Relaxed point defects in CuScO2 (P63/mmc)

Each is one defect in a periodic cell, named by the atoms that it adds and removes. Nearby atoms may have rearranged, and its site needn't be the most stable one. Unless it was free, the lattice is the bulk crystal's, which may come from another functional.

One O vacancy (Cu18O35Sc18), loosely relaxed in r2SCAN:
71
Lattice="9.6486 0 0 4.8243 8.356 0 0 0 11.351" pbc="T T T"
Sc 3.224 0 0.005
Sc 6.433 0 0.007
Sc 9.652 5.573 0.006
Sc 1.645 2.804 0.071
Sc 8.011 2.806 0.068
Sc 4.827 8.318 0.064
O 3.256 1.853 1.012
O 6.398 1.854 1.013
O 4.827 4.641 0.974
O 8.028 4.672 1.014
O 11.273 4.675 1.013
O 6.453 7.4 1.01
O 9.65 7.426 1.031
O 12.847 7.398 1.011
Cu 9.661 1.86 2.536
Cu 3.123 1.846 2.83
Cu 6.528 1.843 2.831
Cu 4.825 4.634 2.794
Cu 8.109 4.558 2.834
Cu 11.196 4.569 2.831
Cu 6.387 7.539 2.83
Cu 12.906 7.524 2.829
Cu 9.657 7.431 2.861
O 9.651 1.858 4.594
O 4.825 4.642 4.62
O 3.202 1.849 4.654
O 6.448 1.848 4.655
O 8.057 4.635 4.657
O 11.242 4.636 4.655
O 6.434 7.447 4.653
O 9.65 7.429 4.683
O 12.863 7.445 4.652
Sc 9.649 0.029 5.649
Sc 3.21 0.007 5.691
Sc 6.445 0.006 5.693
Sc 4.826 2.789 5.655
Sc 8.07 2.771 5.652
Sc 11.234 2.774 5.655
Sc 3.22 5.573 5.654
Sc 6.432 5.573 5.656
Sc 9.652 5.563 5.692
O 1.598 0.935 6.729
O 4.828 0.942 6.688
O 8.057 0.936 6.731
O 3.22 3.719 6.671
O 6.435 3.717 6.671
O 9.651 3.704 6.732
O 4.828 6.501 6.672
O 8.035 6.497 6.689
O 11.269 6.496 6.69
Cu 4.826 0.942 8.504
Cu 3.184 3.698 8.493
Cu 6.467 3.692 8.492
Cu 4.824 6.531 8.492
Cu 8.042 6.494 8.505
Cu 11.258 6.494 8.506
Cu 1.508 0.972 8.565
Cu 8.136 0.963 8.567
Cu 9.646 3.619 8.568
O 4.828 0.92 10.322
O 3.194 3.7 10.325
O 6.458 3.697 10.323
O 4.825 6.525 10.323
O 8.053 6.504 10.324
O 11.25 6.504 10.325
O 1.553 0.961 10.413
O 8.099 0.96 10.413
O 9.653 3.648 10.415
Sc 4.828 2.782 11.323
Sc 6.441 5.573 11.332
Sc 12.864 5.573 11.327

One O vacancy (Cu18O35Sc18, charge -2), loosely relaxed in r2SCAN:
71
Lattice="9.6486 0 0 4.8243 8.356 0 0 0 11.351" pbc="T T T"
Sc 3.213 5.565 0.015
Sc 1.666 2.79 0.098
Sc 4.849 8.294 0.098
Sc 8.044 8.347 0.091
Sc 7.987 2.815 0.225
O 6.326 1.794 1.007
O 3.283 1.863 1.025
O 4.836 4.631 0.976
O 11.261 4.662 1.044
O 8.032 4.768 0.998
O 6.463 7.348 1.017
O 9.679 7.408 1.031
O 12.843 7.399 1.035
Cu 9.619 1.878 2.594
Cu 2.552 1.867 2.824
Cu 7.154 1.933 2.812
Cu 8.347 3.978 2.803
Cu 4.79 4.646 2.788
Cu 6.064 8.076 2.804
Cu 11.123 4.419 2.864
Cu 9.717 7.396 2.851
Cu 12.996 7.653 2.853
O 6.364 1.792 4.626
O 4.805 4.647 4.602
O 8.064 4.74 4.615
O 6.396 7.462 4.629
O 9.734 1.817 4.737
O 3.164 1.881 4.654
O 11.231 4.613 4.687
O 9.662 7.423 4.663
O 12.871 7.459 4.679
Sc 8.048 2.793 5.427
Sc 3.19 0.016 5.586
Sc 4.83 2.777 5.616
Sc 6.446 5.582 5.595
Sc 12.864 5.572 5.644
Sc 6.432 0.028 5.708
Sc 9.659 0.023 5.728
Sc 9.625 5.561 5.7
Sc 11.238 2.771 5.761
O 6.443 3.72 6.631
O 4.792 0.935 6.672
O 8.027 0.968 6.722
O 3.249 3.737 6.705
O 9.606 3.719 6.736
O 4.824 6.468 6.69
O 8.018 6.528 6.66
O 11.271 6.492 6.694
O 1.647 0.903 6.783
Cu 4.782 0.9 8.485
Cu 3.213 3.721 8.522
Cu 6.514 3.681 8.469
Cu 4.803 6.489 8.507
Cu 11.281 6.48 8.507
Cu 8.048 6.551 8.47
Cu 1.577 0.947 8.607
Cu 8.115 1.047 8.563
Cu 9.582 3.598 8.575
O 4.803 0.887 10.303
O 3.182 3.706 10.345
O 6.468 3.684 10.318
O 4.799 6.518 10.333
O 8.069 6.534 10.288
O 11.271 6.486 10.323
O 1.561 0.953 10.449
O 8.128 0.982 10.43
O 9.643 3.61 10.438
Sc 6.439 0.015 11.331
Sc 4.841 2.751 11.332
Sc 6.466 5.573 11.316
Sc 9.637 5.557 11.339

One O vacancy (Cu18O35Sc18, charge -4), relaxed in r2SCAN:
71
Lattice="9.6486 0 0 4.8243 8.356 0 0 0 11.351" pbc="T T T"
Sc 3.209 0.002 0.035
Sc 6.449 0.003 0.028
Sc 9.652 5.554 0.016
Sc 1.676 2.82 0.227
Sc 7.978 2.822 0.233
Sc 4.829 8.266 0.207
O 3.342 1.82 1.003
O 6.308 1.819 0.999
O 4.824 4.636 0.972
O 8.014 4.77 0.999
O 11.289 4.765 0.995
O 6.523 7.327 1.004
O 12.782 7.328 0.998
O 9.653 7.421 1.032
Cu 9.648 1.856 2.539
Cu 2.462 1.891 2.816
Cu 7.19 1.887 2.818
Cu 8.391 3.954 2.813
Cu 10.908 3.957 2.812
Cu 4.821 4.63 2.789
Cu 9.66 7.43 2.849
Cu 6.023 8.07 2.81
Cu 13.27 8.072 2.807
O 3.253 1.828 4.648
O 6.396 1.828 4.649
O 4.824 4.644 4.604
O 8.058 4.7 4.635
O 11.242 4.697 4.638
O 6.476 7.428 4.641
O 12.826 7.426 4.646
O 9.652 7.437 4.662
O 9.651 1.852 4.814
Sc 9.652 0.01 5.587
Sc 4.827 2.773 5.623
Sc 8.047 2.793 5.55
Sc 11.257 2.792 5.556
Sc 6.455 5.589 5.6
Sc 12.847 5.589 5.601
Sc 3.2 0.02 5.662
Sc 6.459 0.022 5.667
Sc 9.652 5.556 5.666
O 4.828 0.936 6.682
O 3.223 3.73 6.665
O 6.43 3.733 6.663
O 4.828 6.488 6.663
O 8.037 6.504 6.675
O 11.262 6.505 6.676
O 1.633 0.924 6.763
O 8.024 0.925 6.765
O 9.651 3.744 6.753
Cu 4.82 0.899 8.485
Cu 3.151 3.68 8.485
Cu 6.498 3.684 8.485
Cu 8.057 6.528 8.476
Cu 11.24 6.523 8.478
Cu 4.825 6.557 8.482
Cu 1.514 0.998 8.608
Cu 8.145 0.994 8.61
Cu 9.651 3.578 8.596
O 4.824 0.882 10.289
O 3.178 3.683 10.315
O 6.477 3.684 10.316
O 4.827 6.533 10.311
O 8.071 6.519 10.279
O 11.228 6.521 10.281
O 1.515 0.981 10.48
O 8.143 0.982 10.481
O 9.65 3.593 10.47
Sc 4.827 2.754 11.314
Sc 6.461 5.578 11.311
Sc 12.843 5.577 11.313

One O vacancy (Cu18O35Sc18, charge -3, atomic moments summing to 0.8 μB), loosely relaxed in r2SCAN:
71
Lattice="9.6486 0 0 4.8243 8.356 0 0 0 11.351" pbc="T T T"
Sc 6.449 0.006 0.004
Sc 9.646 5.556 0.005
Sc 12.853 5.578 0.001
Sc 8.042 8.35 0.074
Sc 1.676 2.81 0.181
Sc 7.978 2.82 0.223
Sc 4.838 8.272 0.173
O 3.321 1.843 1.023
O 6.318 1.806 1.003
O 4.835 4.633 0.97
O 11.277 4.722 1.025
O 8.02 4.769 0.996
O 6.502 7.326 1.015
O 9.671 7.413 1.034
O 12.805 7.364 1.027
Cu 9.632 1.875 2.584
Cu 2.487 1.89 2.824
Cu 7.164 1.911 2.816
Cu 8.372 3.966 2.805
Cu 10.963 4.124 2.836
Cu 4.824 4.628 2.783
Cu 13.195 7.98 2.829
Cu 6.034 8.085 2.807
Cu 9.679 7.418 2.851
O 6.375 1.813 4.639
O 4.817 4.646 4.597
O 8.058 4.719 4.625
O 6.436 7.448 4.644
O 3.188 1.866 4.665
O 11.23 4.632 4.672
O 9.654 7.433 4.664
O 12.851 7.453 4.659
O 9.71 1.849 4.792
Sc 8.048 2.792 5.483
Sc 3.195 0.022 5.626
Sc 4.823 2.778 5.619
Sc 6.449 5.587 5.601
Sc 12.854 5.584 5.602
Sc 6.448 0.026 5.689
Sc 9.656 0.021 5.666
Sc 11.248 2.783 5.73
Sc 9.637 5.558 5.678
O 6.437 3.724 6.64
O 4.81 0.939 6.68
O 8.026 0.95 6.748
O 3.248 3.749 6.703
O 4.821 6.477 6.677
O 8.027 6.517 6.668
O 11.267 6.497 6.677
O 1.638 0.909 6.807
O 9.619 3.737 6.766
Cu 4.793 0.897 8.489
Cu 3.195 3.707 8.521
Cu 6.508 3.677 8.468
Cu 4.813 6.53 8.497
Cu 8.051 6.545 8.473
Cu 11.258 6.496 8.486
Cu 1.543 0.958 8.646
Cu 8.148 1.023 8.592
Cu 9.615 3.58 8.606
O 4.813 0.882 10.298
O 3.18 3.697 10.344
O 6.475 3.68 10.308
O 4.813 6.529 10.325
O 8.074 6.529 10.283
O 11.25 6.501 10.297
O 1.533 0.97 10.498
O 8.144 0.981 10.462
O 9.65 3.595 10.47
Sc 4.836 2.751 11.322
Sc 6.465 5.576 11.307

One O vacancy (Cu18O35Sc18, charge -1, atomic moments summing to 0.7 μB), loosely relaxed in r2SCAN:
71
Lattice="9.6486 0 0 4.8243 8.356 0 0 0 11.351" pbc="T T T"
Sc 9.628 5.565 0.004
Sc 12.854 5.573 0.004
Sc 8.036 8.355 0.036
Sc 1.646 2.8 0.062
Sc 4.832 8.306 0.062
Sc 7.987 2.817 0.161
O 6.353 1.822 1.022
O 3.245 1.859 1.016
O 4.822 4.638 0.98
O 8.02 4.726 1.021
O 11.257 4.662 1.03
O 6.447 7.391 1.015
O 9.653 7.422 1.028
O 12.844 7.406 1.028
Cu 9.625 1.866 2.611
Cu 2.766 1.849 2.825
Cu 7.032 1.897 2.826
Cu 8.304 4.057 2.822
Cu 4.785 4.649 2.791
Cu 9.686 7.417 2.849
Cu 12.987 7.63 2.848
Cu 6.19 7.9 2.818
Cu 11.144 4.455 2.852
O 6.419 1.817 4.645
O 4.812 4.646 4.606
O 8.065 4.674 4.637
O 6.409 7.469 4.641
O 9.702 1.831 4.694
O 3.17 1.865 4.651
O 11.24 4.618 4.676
O 9.66 7.424 4.666
O 12.875 7.452 4.673
Sc 3.206 0.009 5.636
Sc 4.829 2.781 5.621
Sc 8.058 2.781 5.563
Sc 6.443 5.579 5.604
Sc 6.44 0.014 5.698
Sc 9.654 0.023 5.711
Sc 11.24 2.775 5.727
Sc 3.22 5.57 5.657
Sc 9.639 5.563 5.689
O 6.43 3.726 6.644
O 1.634 0.914 6.747
O 4.813 0.943 6.673
O 8.036 0.953 6.738
O 3.245 3.725 6.694
O 9.627 3.718 6.737
O 4.833 6.475 6.685
O 8.024 6.509 6.667
O 11.271 6.492 6.696
Cu 4.806 0.933 8.489
Cu 3.219 3.706 8.512
Cu 6.457 3.711 8.476
Cu 4.821 6.492 8.504
Cu 8.032 6.521 8.483
Cu 11.266 6.49 8.512
Cu 1.554 0.952 8.566
Cu 8.109 1.018 8.573
Cu 9.617 3.628 8.57
O 4.808 0.911 10.311
O 3.184 3.704 10.34
O 6.451 3.697 10.323
O 4.805 6.518 10.333
O 8.048 6.519 10.306
O 11.252 6.496 10.331
O 1.55 0.959 10.409
O 8.105 0.979 10.427
O 9.635 3.632 10.424
Sc 6.427 0.012 11.35
Sc 4.833 2.766 11.341
Sc 6.451 5.574 11.342
